Relaxed structures from a DFT study of interstitial N in InGaZnO4 (P2/m)

They can include metastable forms and reference structures, such as a clean host or a free molecule. Learned potentials proposed many of the starting structures, and made any amorphous part.

A periodic cell (Ga24In24NO96Zn24, charge +2, net moment 1 μB), relaxed in HSE06:
169
Lattice="-6.6269 -7.6318 8.5523 -6.6422 7.5823 -8.6074 -3.3892 -9.5682 -8.6349" pbc="T T T"
O -10.049 -2.049 -15.055
Ga -8.383 -2.936 -14.74
N -9.121 0.429 -13.07
O -13.329 -5.826 -12.868
O -6.71 -5.772 -12.806
O -8.414 -2.902 -12.802
O -10.03 -5.805 -12.694
O -11.655 -2.938 -12.646
O -8.233 2.86 -12.589
In -11.698 -4.875 -11.68
In -8.362 -4.841 -11.717
In -6.684 -1.95 -11.666
In -10.025 -2.078 -11.544
In -8.135 1.009 -11.187
O -11.745 -6.775 -10.657
O -6.731 -3.874 -10.693
O -8.393 -1.058 -10.692
O -8.36 -6.725 -10.574
O -10.023 -3.96 -10.535
Zn -5.141 -6.673 -8.775
O -8.217 0.964 -8.757
Zn -11.709 -6.74 -8.671
Zn -6.7 -3.852 -8.708
Zn -8.329 -1.012 -8.661
Ga -13.381 -9.587 -8.615
Ga -8.389 -6.739 -8.629
Ga -10.013 -3.901 -8.586
Ga -11.662 -1.039 -8.604
Ga -5.012 -1.011 -8.581
O -6.791 -7.73 -8.469
O -10.047 -2.011 -8.472
Ga -6.614 1.89 -8.548
O -8.396 -4.863 -8.409
O -6.701 3.77 -8.357
O -13.51 -7.677 -8.289
O -9.995 -7.652 -8.329
O -11.628 -4.809 -8.285
O -4.99 -4.773 -8.311
O -6.624 -1.927 -8.292
O -13.405 -9.624 -6.453
O -6.745 -9.6 -6.454
Ga -3.659 -7.817 -6.518
O -8.412 -6.746 -6.472
O -5.102 -6.688 -6.463
O -10.024 -3.868 -6.481
O -11.665 -1.047 -6.498
O -6.764 1.807 -6.5
O -8.356 4.685 -6.452
O -9.963 -9.555 -6.382
O -11.61 -6.701 -6.35
O -3.417 -3.905 -6.414
O -13.253 -3.841 -6.355
O -5.049 -1.019 -6.435
O -8.265 -0.903 -6.422
O -9.852 1.851 -6.415
O -6.619 -3.808 -6.335
O -4.934 4.762 -6.288
Ga -8.345 -10.526 -6.187
Ga -9.991 -7.679 -6.159
Ga -11.622 -4.801 -6.162
Ga -6.652 -1.927 -6.153
Zn -11.672 -10.547 -6.082
Zn -8.328 -4.809 -6.079
Ga -5.035 -4.804 -6.143
Zn -9.961 -1.943 -6.056
Zn -3.346 -1.938 -6.066
Zn -4.993 0.922 -6.064
Zn -5.103 -10.577 -6.019
Zn -13.228 -7.751 -5.969
Zn -6.768 -7.689 -6.028
Ga -8.294 0.91 -5.984
Zn -6.653 3.773 -6.049
O -15.378 -6.987 -5.802
O -3.627 -7.801 -4.429
O -10.019 -13.368 -4.159
O -8.351 -10.504 -4.232
O -9.959 -7.687 -4.221
O -5.015 -4.85 -4.208
O -11.584 -4.783 -4.24
O -13.264 -1.92 -4.241
O -6.688 -1.916 -4.212
O -11.632 -10.519 -4.099
O -6.643 -7.647 -4.052
O -8.291 -4.788 -4.096
O -9.911 -1.894 -4.082
O -3.312 -1.928 -4.084
O -11.577 0.923 -4.139
O -8.291 0.907 -4.127
O -5.001 0.951 -4.081
O -13.203 -7.643 -4.019
In -8.357 -12.414 -3.222
In -11.673 -12.44 -3.124
In -9.995 -9.583 -3.068
In -6.694 -9.58 -3.065
In -11.557 -6.703 -3.11
In -8.325 -6.707 -3.083
In -13.227 -3.799 -3.125
In -9.949 -3.834 -3.091
In -6.661 -3.827 -3.112
In -3.328 -3.837 -3.087
In -11.604 -0.969 -3.11
In -4.995 -0.979 -3.107
In -1.68 -0.972 -3.066
In -9.953 1.864 -3.114
In -3.337 1.882 -3.087
In -5.096 -6.664 -2.953
In -8.302 -0.989 -2.989
In -6.629 1.881 -2.991
O -11.688 -14.376 -2.166
O -8.368 -14.327 -2.11
O -6.748 -11.527 -2.082
O -8.349 -8.631 -2.076
O -9.956 -5.751 -2.086
O -3.409 -5.758 -2.09
O -11.607 -2.861 -2.1
O -5.015 -2.905 -2.106
O -9.962 -11.523 -1.971
O -11.623 -8.629 -1.955
O -5.003 -8.598 -1.958
O -6.644 -0.05 -2.044
O -3.34 -0.021 -1.978
O -6.703 -5.709 -1.927
O -13.056 -5.633 -1.948
O -8.297 -2.888 -1.942
O -1.66 -2.862 -1.933
O -9.975 0.023 -1.92
Ga -8.359 -14.33 -0.29
Zn -13.282 -0.146 -0.195
Zn -6.694 -11.496 -0.095
Zn -8.325 -8.624 -0.093
Zn -9.966 -5.753 -0.107
Zn -3.344 -5.734 -0.063
Zn -11.614 -2.901 -0.118
Zn -4.997 -2.879 -0.126
Zn -6.644 -0.028 -0.056
Ga -10.002 -11.519 -0.035
Ga -6.683 -5.738 0.013
Ga -8.33 -2.884 0.003
Ga -1.688 -2.872 -0.002
Ga -3.353 -0.03 -0.041
O -9.921 -15.236 0.204
O -10.031 -9.644 0.186
O -11.658 -6.758 0.208
O -5.066 -6.728 0.166
O -6.708 -3.853 0.212
O -8.384 -0.991 0.19
O -1.751 -0.991 0.163
O -8.407 -12.575 0.312
O -6.617 -9.557 0.274
O -8.271 -6.682 0.301
O -9.923 -3.818 0.289
O -3.296 -3.797 0.304
O -11.569 -0.964 0.299
O -4.934 -0.957 0.314
O -6.685 -5.77 2.141
O -8.354 -2.895 2.133
O -8.249 -8.583 2.222
O -9.906 -5.709 2.248
O -4.908 -2.84 2.292
Ga -6.634 -9.532 2.43
Ga -8.3 -6.696 2.411
Ga -9.943 -3.833 2.438
Ga -3.304 -3.823 2.425
Zn -4.974 -6.691 2.489
Zn -6.64 -3.816 2.488
Zn -8.33 -12.3 2.622
O -8.316 -6.708 4.353
In -6.661 -5.738 5.394
O -6.652 -7.616 6.469

A periodic cell (Ga24In24NO96Zn24, charge +1, net moment 2 μB), relaxed in HSE06:
169
Lattice="-6.6269 -7.6318 8.5523 -6.6422 7.5823 -8.6074 -3.3892 -9.5682 -8.6349" pbc="T T T"
O -10.048 -2.051 -15.052
Ga -8.382 -2.937 -14.737
N -9.126 0.428 -13.067
O -13.327 -5.827 -12.867
O -6.708 -5.773 -12.805
O -8.412 -2.901 -12.799
O -10.028 -5.806 -12.692
O -11.653 -2.939 -12.643
O -8.23 2.857 -12.588
In -11.697 -4.876 -11.676
In -8.361 -4.841 -11.715
In -6.684 -1.949 -11.667
In -10.024 -2.079 -11.538
In -8.134 1.009 -11.187
O -11.744 -6.776 -10.651
O -6.731 -3.873 -10.69
O -8.392 -1.056 -10.688
O -8.358 -6.724 -10.569
O -10.021 -3.961 -10.53
Zn -5.139 -6.673 -8.772
O -8.215 0.964 -8.753
Zn -11.71 -6.741 -8.666
Zn -6.699 -3.852 -8.705
Zn -8.328 -1.012 -8.657
Ga -13.379 -9.586 -8.61
Ga -8.387 -6.739 -8.625
Ga -10.012 -3.901 -8.582
Ga -11.661 -1.04 -8.6
Ga -5.012 -1.011 -8.579
O -6.789 -7.73 -8.464
O -10.045 -2.011 -8.469
Ga -6.612 1.89 -8.545
O -8.393 -4.862 -8.403
O -6.699 3.769 -8.354
O -13.51 -7.676 -8.279
O -9.993 -7.651 -8.324
O -11.626 -4.809 -8.281
O -4.99 -4.772 -8.305
O -6.623 -1.927 -8.289
O -6.742 -9.601 -6.454
Ga -3.663 -7.821 -6.517
O -8.41 -6.746 -6.468
O -5.102 -6.687 -6.459
O -10.022 -3.867 -6.477
O -11.663 -1.047 -6.496
O -6.761 1.806 -6.498
O -8.354 4.683 -6.451
O -13.404 -9.625 -6.449
O -9.961 -9.556 -6.381
O -3.416 -3.904 -6.409
O -13.251 -3.841 -6.351
O -5.048 -1.019 -6.432
O -8.263 -0.904 -6.42
O -9.85 1.849 -6.415
O -11.607 -6.7 -6.346
O -6.618 -3.808 -6.331
O -4.933 4.76 -6.286
Ga -8.344 -10.527 -6.185
Ga -9.99 -7.679 -6.157
Ga -11.621 -4.801 -6.159
Zn -11.671 -10.548 -6.081
Zn -8.326 -4.809 -6.076
Ga -5.034 -4.803 -6.139
Zn -9.959 -1.942 -6.053
Ga -6.651 -1.927 -6.149
Zn -3.345 -1.938 -6.062
Zn -4.992 0.922 -6.06
Zn -5.102 -10.579 -6.015
Zn -13.231 -7.748 -5.972
Zn -6.766 -7.69 -6.024
Ga -8.293 0.91 -5.981
Zn -6.652 3.771 -6.046
O -15.384 -6.989 -5.799
O -3.629 -7.805 -4.426
O -10.018 -13.368 -4.158
O -8.349 -10.504 -4.23
O -9.958 -7.688 -4.218
O -5.012 -4.851 -4.204
O -11.582 -4.783 -4.237
O -13.262 -1.92 -4.239
O -6.686 -1.916 -4.209
O -11.631 -10.518 -4.098
O -8.29 -4.789 -4.094
O -9.909 -1.895 -4.08
O -3.311 -1.929 -4.081
O -11.575 0.922 -4.137
O -8.288 0.906 -4.124
O -4.999 0.95 -4.078
O -13.205 -7.64 -4.02
O -6.642 -7.648 -4.05
In -8.356 -12.414 -3.219
In -11.671 -12.44 -3.122
In -9.994 -9.584 -3.065
In -6.694 -9.581 -3.061
In -11.556 -6.704 -3.109
In -8.324 -6.708 -3.08
In -13.226 -3.799 -3.123
In -9.947 -3.834 -3.087
In -6.66 -3.827 -3.109
In -3.326 -3.839 -3.085
In -11.602 -0.969 -3.106
In -4.993 -0.98 -3.102
In -1.679 -0.973 -3.062
In -9.951 1.864 -3.11
In -3.336 1.881 -3.084
In -8.301 -0.989 -2.984
In -6.628 1.881 -2.986
In -5.096 -6.665 -2.948
O -11.687 -14.376 -2.162
O -8.368 -14.327 -2.107
O -6.748 -11.527 -2.077
O -8.35 -8.631 -2.072
O -9.956 -5.752 -2.083
O -3.407 -5.759 -2.086
O -11.607 -2.862 -2.095
O -5.013 -2.906 -2.102
O -9.962 -11.522 -1.967
O -11.625 -8.628 -1.953
O -5.004 -8.599 -1.953
O -6.642 -0.051 -2.038
O -3.338 -0.021 -1.974
O -6.704 -5.71 -1.923
O -13.054 -5.632 -1.945
O -8.296 -2.89 -1.938
O -1.658 -2.865 -1.931
O -9.974 0.022 -1.915
Ga -8.358 -14.329 -0.285
Zn -13.28 -0.146 -0.192
Zn -6.694 -11.497 -0.091
Zn -8.325 -8.625 -0.09
Zn -9.965 -5.754 -0.104
Zn -3.342 -5.735 -0.06
Zn -11.613 -2.901 -0.115
Zn -4.996 -2.88 -0.122
Zn -6.643 -0.028 -0.052
Ga -10.001 -11.518 -0.031
Ga -6.682 -5.739 0.017
Ga -8.328 -2.885 0.007
Ga -1.686 -2.873 0
Ga -3.35 -0.03 -0.036
O -9.922 -15.237 0.206
O -10.031 -9.642 0.19
O -11.656 -6.758 0.211
O -5.065 -6.728 0.169
O -6.706 -3.854 0.216
O -8.382 -0.992 0.194
O -1.749 -0.993 0.165
O -8.407 -12.575 0.321
O -6.616 -9.558 0.279
O -8.271 -6.683 0.304
O -9.922 -3.82 0.292
O -3.295 -3.798 0.306
O -11.568 -0.965 0.303
O -4.933 -0.957 0.317
O -6.684 -5.771 2.143
O -8.352 -2.897 2.135
O -8.249 -8.583 2.224
O -9.905 -5.711 2.249
O -4.906 -2.841 2.292
Ga -6.633 -9.533 2.433
Ga -8.299 -6.697 2.414
Ga -9.942 -3.834 2.441
Ga -3.303 -3.825 2.428
Zn -4.972 -6.691 2.492
Zn -6.638 -3.817 2.49
Zn -8.327 -12.306 2.62
O -8.315 -6.709 4.355
In -6.659 -5.738 5.397
O -6.651 -7.616 6.472

A periodic cell (Ga24In24NO96Zn24, charge +2, net moment 1 μB), relaxed in HSE06:
169
Lattice="-6.6269 -7.6318 8.5523 -6.6422 7.5823 -8.6074 -3.3892 -9.5682 -8.6349" pbc="T T T"
O -9.962 -1.954 -14.876
Ga -8.422 -2.971 -14.598
O -6.68 -5.754 -12.777
O -9.986 -0.07 -12.793
O -10.01 -5.759 -12.658
O -11.651 -2.909 -12.702
O -8.36 -2.945 -12.705
O -8.325 2.764 -12.651
In -11.66 -4.783 -11.654
In -10.008 -1.969 -11.702
In -8.355 -4.843 -11.618
In -6.689 -1.966 -11.564
In -8.356 0.883 -11.618
O -11.77 -6.773 -10.774
O -8.357 -6.752 -10.563
O -6.716 -3.897 -10.616
O -8.397 -1.031 -10.624
O -10.021 -3.841 -10.523
O -6.687 1.844 -10.496
Zn -11.698 -6.763 -8.77
Ga -14.991 -6.781 -8.701
Zn -5.025 -6.753 -8.674
Zn -8.347 -1.004 -8.666
Ga -6.727 -9.582 -8.624
Ga -8.393 -6.751 -8.613
Ga -10.035 -3.894 -8.589
Zn -6.688 -3.899 -8.641
Ga -5.005 -0.987 -8.561
Ga -6.667 1.876 -8.561
Ga -8.313 4.72 -8.59
O -13.394 -7.773 -8.423
O -10.005 -7.673 -8.381
O -6.767 -7.705 -8.401
O -8.428 -4.87 -8.42
O -6.683 3.763 -8.425
O -11.622 -4.843 -8.343
O -4.96 -4.813 -8.297
O -10.107 -1.963 -8.326
O -6.636 -1.92 -8.284
O -8.298 0.94 -8.247
Ga -13.383 -9.571 -8.06
O -6.761 -9.62 -6.476
O -15.02 -6.796 -6.488
O -8.432 -6.772 -6.475
O -10.052 -3.91 -6.469
O -5.018 -1.001 -6.482
O -8.32 4.719 -6.492
O -10.006 -9.558 -6.395
O -4.947 -6.707 -6.351
O -13.265 -3.887 -6.425
O -6.614 -3.865 -6.398
O -3.392 -3.877 -6.445
O -6.694 1.866 -6.439
O -11.617 -6.715 -6.344
O -8.229 -0.971 -6.258
Ga -8.375 -10.51 -6.179
O -13.378 -9.637 -6.219
Ga -11.65 -4.833 -6.15
Ga -4.99 -4.819 -6.164
Ga -6.599 -1.974 -6.232
Ga -8.293 0.934 -6.19
O -9.907 1.937 -6.226
O -4.924 4.76 -6.25
Zn -5.045 -10.507 -6.085
Ga -10.017 -7.683 -6.127
Zn -6.698 -7.67 -6.109
Ga -3.34 -7.665 -6.129
Zn -8.339 -4.835 -6.064
Zn -9.984 -1.966 -6.133
Zn -4.974 0.943 -6.059
Zn -3.335 -1.938 -6.043
O -11.748 -1.067 -6.005
Zn -6.641 3.79 -6.013
Zn -11.606 -10.581 -5.901
Zn -13.332 -7.592 -5.941
O -6.697 -13.177 -4.309
O -6.492 -2.043 -4.296
O -8.393 -10.503 -4.231
O -10.008 -7.686 -4.19
O -11.658 -4.821 -4.211
O -5.002 -4.812 -4.221
O -8.311 0.911 -4.214
O -9.993 -13.379 -4.107
O -6.677 -7.639 -4.121
O -8.295 -4.792 -4.081
O -9.897 -1.921 -4.098
O -3.315 -1.93 -4.067
O -11.539 0.94 -4.089
O -4.954 0.947 -4.08
O -11.637 -10.531 -3.991
O -13.292 -7.683 -4.012
In -11.81 -1.124 -3.609
In -8.1 -1.093 -3.426
In -9.938 2.089 -3.428
In -6.708 -9.563 -3.157
In -5.014 -6.701 -3.151
In -8.371 -12.387 -3.085
In -11.64 -6.713 -3.056
In -8.331 -6.71 -3.08
In -13.332 -3.915 -3.054
In -6.627 -3.894 -3.055
In -9.975 -3.844 -3.079
In -3.345 -3.848 -3.074
In -4.934 -0.984 -3.066
In -6.624 1.875 -3.051
In -3.305 1.89 -3.076
In -11.66 -12.468 -3.041
In -9.995 -9.562 -3.016
In -1.709 -0.98 -3.019
O -11.674 -2.842 -2.199
O -6.644 -0.094 -2.156
O -11.674 -14.404 -2.109
O -6.716 -11.442 -2.079
O -8.323 -8.621 -2.07
O -9.996 -5.753 -2.083
O -3.405 -5.768 -2.056
O -5.004 -2.912 -2.067
O -8.28 -14.345 -2.046
O -9.992 -11.491 -1.959
O -5.024 -8.595 -2.026
O -8.273 -2.858 -2.023
O -11.647 -8.611 -1.936
O -6.629 -5.783 -1.946
O -1.712 -2.895 -1.909
O -3.319 0 -1.935
O -10.497 -0.154 -1.792
N -9.346 -0.033 -1.784
Ga -5.02 -8.599 -0.177
Zn -11.626 -2.854 -0.201
Zn -13.237 -0.079 -0.215
Zn -6.657 -0.018 -0.159
Zn -6.678 -11.481 -0.092
Zn -8.32 -8.602 -0.084
Zn -9.977 -5.726 -0.091
Zn -3.356 -5.728 -0.105
Ga -8.344 -2.883 -0.082
Zn -5.011 -2.863 -0.088
Ga -9.994 -11.506 -0.019
Ga -6.678 -5.745 -0.007
O -8.485 -0.949 0.038
O -8.389 -12.497 0.139
O -10.027 -9.622 0.14
O -9.924 -15.313 0.211
O -11.686 -6.728 0.178
O -6.74 -3.856 0.152
O -9.942 -3.771 0.231
O -1.702 -0.965 0.179
O -6.548 -9.499 0.344
O -5.05 -6.777 0.276
O -8.273 -6.659 0.278
O -3.292 -3.803 0.33
O -4.959 -0.917 0.278
O -11.554 -0.955 0.399
O -6.694 -5.735 2.127
O -8.354 -2.846 2.097
O -8.279 -8.556 2.18
O -9.886 -5.67 2.229
O -4.958 -2.811 2.215
Ga -6.706 -9.586 2.384
Ga -8.291 -6.675 2.434
Ga -3.314 -3.739 2.378
Zn -8.332 -12.444 2.525
Zn -4.995 -6.671 2.474
Ga -9.932 -3.804 2.47
Zn -6.657 -3.806 2.541
O -6.885 -9.703 4.329
O -8.28 -6.703 4.368
In -6.609 -5.743 5.525
O -6.603 -7.719 6.398

A periodic cell (Ga24In24NO96Zn24, net moment 1 μB), relaxed in HSE06:
169
Lattice="-6.6269 -7.6318 8.5523 -6.6422 7.5823 -8.6074 -3.3892 -9.5682 -8.6349" pbc="T T T"
O -10.008 -1.93 -14.827
Ga -8.429 -2.964 -14.654
O -6.679 -5.78 -12.763
O -10.009 -0.05 -12.761
O -9.988 -5.749 -12.684
O -11.66 -2.906 -12.67
O -8.368 -2.926 -12.739
O -8.324 2.795 -12.667
In -11.651 -4.799 -11.673
In -8.348 -4.833 -11.656
In -10.014 -1.96 -11.662
In -6.687 -1.963 -11.638
In -8.344 0.891 -11.647
O -11.665 -6.691 -10.721
O -8.347 -6.735 -10.557
O -6.706 -3.883 -10.65
O -8.366 -1.022 -10.65
O -9.999 -3.855 -10.54
Zn -11.694 -6.771 -8.75
Ga -14.997 -6.794 -8.68
Zn -5.026 -6.742 -8.671
Zn -6.684 -3.883 -8.671
Zn -8.34 -1.012 -8.678
Ga -6.735 -9.589 -8.621
Ga -8.379 -6.748 -8.616
Ga -10.024 -3.894 -8.606
Ga -5.014 -0.997 -8.598
Ga -6.658 1.866 -8.591
O -13.4 -7.773 -8.393
O -6.76 -7.711 -8.412
O -8.411 -4.866 -8.413
O -10.062 -1.999 -8.394
O -6.715 3.753 -8.428
Ga -13.438 -9.662 -8.304
O -9.982 -7.67 -8.324
O -11.62 -4.829 -8.319
O -4.971 -4.8 -8.297
O -6.622 -1.927 -8.298
O -8.278 0.935 -8.288
O -6.757 -9.606 -6.459
O -15.039 -6.787 -6.464
O -8.399 -6.758 -6.461
O -10.043 -3.905 -6.468
O -5.037 -0.998 -6.466
O -6.652 1.865 -6.515
O -8.331 4.705 -6.453
O -13.407 -9.647 -6.363
O -11.609 -6.71 -6.35
O -13.259 -3.864 -6.389
O -3.403 -3.873 -6.438
O -6.609 -3.835 -6.368
O -11.706 -1.042 -6.45
O -9.967 -9.553 -6.343
O -4.963 -6.684 -6.34
O -8.249 -0.97 -6.331
O -9.908 1.911 -6.328
Ga -8.358 -10.518 -6.164
Ga -9.999 -7.676 -6.161
Ga -11.643 -4.83 -6.167
Ga -6.628 -1.947 -6.198
Ga -8.263 0.941 -6.205
O -4.915 4.725 -6.209
Zn -5.058 -10.517 -6.055
Zn -6.688 -7.67 -6.069
Ga -3.36 -7.651 -6.099
Zn -8.333 -4.819 -6.074
Ga -4.999 -4.803 -6.14
Zn -9.984 -1.961 -6.106
Zn -3.344 -1.932 -6.064
Zn -4.972 0.937 -6.052
Zn -11.648 -10.571 -6.049
Zn -13.329 -7.661 -6.048
Zn -6.638 3.774 -6.029
O -6.697 -13.297 -4.266
O -6.584 -1.979 -4.252
O -8.176 0.991 -4.314
O -8.356 -10.523 -4.215
O -9.999 -7.671 -4.212
O -11.653 -4.825 -4.226
O -5.011 -4.805 -4.197
O -9.984 -13.385 -4.105
O -11.642 -10.536 -4.081
O -13.292 -7.677 -4.079
O -6.658 -7.645 -4.082
O -8.3 -4.786 -4.092
O -9.973 -1.937 -4.114
O -3.317 -1.924 -4.079
O -11.602 0.893 -4.106
O -4.926 0.954 -4.079
In -8.181 -1.017 -3.272
In -9.912 1.99 -3.258
In -11.733 -1.07 -3.249
In -11.656 -12.457 -3.088
In -8.357 -12.415 -3.09
In -9.999 -9.574 -3.097
In -6.693 -9.56 -3.081
In -11.642 -6.72 -3.092
In -8.334 -6.704 -3.093
In -5.018 -6.699 -3.064
In -13.319 -3.901 -3.104
In -6.65 -3.86 -3.067
In -9.979 -3.842 -3.09
In -3.349 -3.839 -3.07
In -4.952 -0.97 -3.072
In -1.698 -0.971 -3.06
In -6.614 1.89 -3.067
In -3.302 1.889 -3.039
N -9.506 0.216 -2.201
O -11.669 -14.383 -2.104
O -6.716 -11.474 -2.081
O -8.36 -8.62 -2.09
O -10 -5.757 -2.099
O -3.377 -5.743 -2.051
O -11.691 -2.933 -2.132
O -5.011 -2.897 -2.073
O -6.587 -0.042 -2.103
O -8.331 -14.333 -2.01
O -9.998 -11.481 -1.976
O -11.644 -8.63 -1.982
O -13.306 -5.785 -1.979
O -6.66 -5.752 -1.955
O -8.293 -2.879 -1.996
O -5.024 -8.599 -1.942
O -1.694 -2.874 -1.942
O -3.314 -0.014 -1.931
O -10.501 -0.36 -1.538
Zn -6.684 -11.493 -0.1
Zn -8.335 -8.605 -0.108
Zn -9.97 -5.73 -0.107
Zn -3.348 -5.724 -0.078
Zn -11.637 -2.887 -0.147
Ga -8.335 -2.875 -0.055
Zn -5.007 -2.863 -0.087
Zn -6.672 -0.029 -0.13
Ga -10.003 -11.504 -0.037
Ga -5.03 -8.607 -0.011
Ga -6.677 -5.739 -0.012
Ga -1.681 -2.863 0.001
O -11.672 -6.748 0.126
O -9.943 -15.305 0.249
O -8.401 -12.495 0.16
O -10.039 -9.62 0.156
O -5.063 -6.723 0.201
O -6.727 -3.854 0.167
O -8.39 -1.002 0.235
O -1.732 -0.985 0.21
O -6.628 -9.54 0.287
O -8.271 -6.668 0.273
O -9.933 -3.784 0.256
O -3.289 -3.783 0.314
O -4.954 -0.928 0.307
O -11.687 -1.032 0.52
O -6.692 -5.751 2.129
O -8.266 -8.561 2.214
O -9.887 -5.699 2.222
O -8.344 -2.918 2.159
O -4.932 -2.826 2.249
Ga -6.668 -9.561 2.392
Ga -8.286 -6.681 2.439
Ga -3.305 -3.78 2.419
Zn -8.331 -12.435 2.505
Zn -4.988 -6.677 2.508
Ga -9.93 -3.834 2.483
Zn -6.639 -3.822 2.545
O -6.721 -9.595 4.336
O -8.287 -6.694 4.376
In -6.61 -5.742 5.528
O -6.682 -7.684 6.482
Zn -6.635 -7.658 8.463

A periodic cell (Ga24In24NO96Zn24, charge +1, net moment 2 μB), relaxed in HSE06:
169
Lattice="-6.6269 -7.6318 8.5523 -6.6422 7.5823 -8.6074 -3.3892 -9.5682 -8.6349" pbc="T T T"
O -10.001 -1.938 -14.852
Ga -8.435 -2.971 -14.627
O -6.688 -5.778 -12.753
O -10.006 -0.06 -12.764
O -10.004 -5.76 -12.671
O -11.659 -2.899 -12.67
O -8.378 -2.936 -12.722
O -8.32 2.79 -12.663
In -11.658 -4.791 -11.665
In -10.018 -1.962 -11.655
In -8.355 -4.838 -11.637
In -6.688 -1.967 -11.622
In -8.347 0.888 -11.645
O -11.737 -6.736 -10.761
O -8.362 -6.746 -10.554
O -6.713 -3.886 -10.637
O -8.371 -1.023 -10.645
O -10.012 -3.861 -10.532
Zn -11.703 -6.774 -8.766
Ga -14.989 -6.798 -8.688
Zn -5.028 -6.746 -8.667
Zn -13.324 -3.912 -8.7
Zn -6.686 -3.892 -8.66
Zn -8.341 -1.015 -8.685
Ga -6.74 -9.586 -8.618
Ga -8.39 -6.753 -8.608
Ga -10.029 -3.898 -8.599
Ga -5.009 -0.994 -8.585
Ga -6.664 1.865 -8.58
O -13.398 -7.788 -8.385
O -10 -7.675 -8.353
O -6.766 -7.708 -8.408
O -8.419 -4.87 -8.411
O -10.064 -1.996 -8.377
O -6.708 3.75 -8.422
O -11.619 -4.843 -8.327
O -4.968 -4.805 -8.295
O -6.628 -1.924 -8.288
O -8.292 0.931 -8.266
Ga -13.413 -9.651 -8.195
O -6.763 -9.612 -6.468
O -15.036 -6.792 -6.466
O -8.415 -6.765 -6.465
O -10.049 -3.904 -6.458
O -5.025 -0.998 -6.476
O -6.672 1.86 -6.48
O -8.324 4.718 -6.471
O -13.259 -3.872 -6.396
O -6.611 -3.852 -6.382
O -3.398 -3.878 -6.44
O -11.708 -1.043 -6.402
O -13.406 -9.649 -6.298
O -9.976 -9.549 -6.345
O -11.612 -6.711 -6.341
O -4.96 -6.696 -6.345
O -8.237 -0.975 -6.279
O -9.908 1.929 -6.269
Ga -8.367 -10.51 -6.156
Ga -11.645 -4.833 -6.155
Ga -6.609 -1.964 -6.222
Ga -8.279 0.935 -6.212
O -4.92 4.728 -6.22
Zn -5.061 -10.51 -6.051
Ga -10.01 -7.678 -6.14
Zn -6.694 -7.672 -6.077
Ga -3.356 -7.655 -6.098
Zn -8.336 -4.826 -6.069
Ga -4.995 -4.812 -6.146
Zn -9.983 -1.962 -6.12
Zn -3.338 -1.936 -6.058
Zn -11.631 -10.584 -6.007
Zn -13.331 -7.641 -6.011
Zn -4.975 0.935 -6.048
Zn -6.644 3.776 -6.02
O -6.698 -13.228 -4.296
O -6.531 -2.011 -4.279
O -8.247 0.949 -4.28
O -8.365 -10.515 -4.211
O -10.003 -7.67 -4.197
O -11.65 -4.815 -4.211
O -5.008 -4.81 -4.203
O -9.977 -13.39 -4.092
O -11.639 -10.538 -4.052
O -13.288 -7.677 -4.056
O -6.664 -7.642 -4.089
O -8.302 -4.776 -4.083
O -9.949 -1.893 -4.097
O -3.314 -1.924 -4.074
O -11.554 0.892 -4.092
O -4.949 0.947 -4.068
In -8.147 -1.043 -3.388
In -9.919 2.035 -3.384
In -11.766 -1.089 -3.311
In -11.658 -12.461 -3.069
In -8.359 -12.403 -3.077
In -9.999 -9.57 -3.07
In -6.696 -9.556 -3.085
In -11.641 -6.717 -3.071
In -8.335 -6.703 -3.088
In -5.019 -6.702 -3.08
In -13.322 -3.908 -3.087
In -6.641 -3.868 -3.059
In -9.974 -3.838 -3.077
In -3.348 -3.841 -3.077
In -4.951 -0.977 -3.062
In -6.623 1.885 -3.053
In -1.704 -0.971 -3.047
In -3.306 1.888 -3.043
O -11.671 -14.39 -2.102
O -6.714 -11.467 -2.075
O -8.353 -8.616 -2.08
O -9.996 -5.751 -2.087
O -3.381 -5.747 -2.058
O -11.682 -2.908 -2.135
O -5.007 -2.901 -2.068
O -6.664 -0.079 -2.139
O -9.411 0.275 -2.071
O -8.28 -14.362 -2.033
O -9.996 -11.487 -1.967
O -11.646 -8.626 -1.964
O -13.313 -5.786 -1.965
O -6.657 -5.756 -1.952
O -8.293 -2.823 -2.017
O -5.024 -8.593 -1.942
O -1.692 -2.876 -1.935
O -3.324 -0.01 -1.934
N -10.403 -0.301 -1.618
Zn -8.334 -8.604 -0.099
Zn -9.97 -5.73 -0.095
Zn -3.353 -5.722 -0.099
Zn -11.634 -2.891 -0.139
Ga -8.336 -2.871 -0.062
Zn -5.013 -2.858 -0.082
Zn -6.682 -0.03 -0.142
Ga -10 -11.508 -0.028
Ga -5.029 -8.604 -0.023
Ga -6.68 -5.737 -0.01
Ga -1.676 -2.86 0.005
O -8.396 -12.507 0.147
O -11.679 -6.74 0.144
O -9.934 -15.304 0.228
O -10.034 -9.624 0.154
O -5.058 -6.723 0.223
O -6.738 -3.852 0.152
O -9.928 -3.78 0.245
O -8.402 -1 0.241
O -1.73 -0.978 0.193
O -6.616 -9.537 0.298
O -8.27 -6.664 0.285
O -3.289 -3.789 0.32
O -4.966 -0.917 0.284
O -11.648 -1.015 0.5
O -6.69 -5.745 2.141
O -8.266 -8.559 2.213
O -9.89 -5.695 2.235
O -8.347 -2.916 2.167
O -4.948 -2.814 2.227
Ga -6.674 -9.567 2.381
Ga -8.286 -6.68 2.442
Ga -3.31 -3.752 2.391
Zn -8.329 -12.441 2.509
Zn -4.989 -6.673 2.491
Ga -9.931 -3.831 2.496
Zn -6.643 -3.819 2.558
O -6.744 -9.612 4.331
O -8.278 -6.696 4.383
In -6.606 -5.74 5.538
O -6.656 -7.689 6.474
Zn -6.632 -7.657 8.47
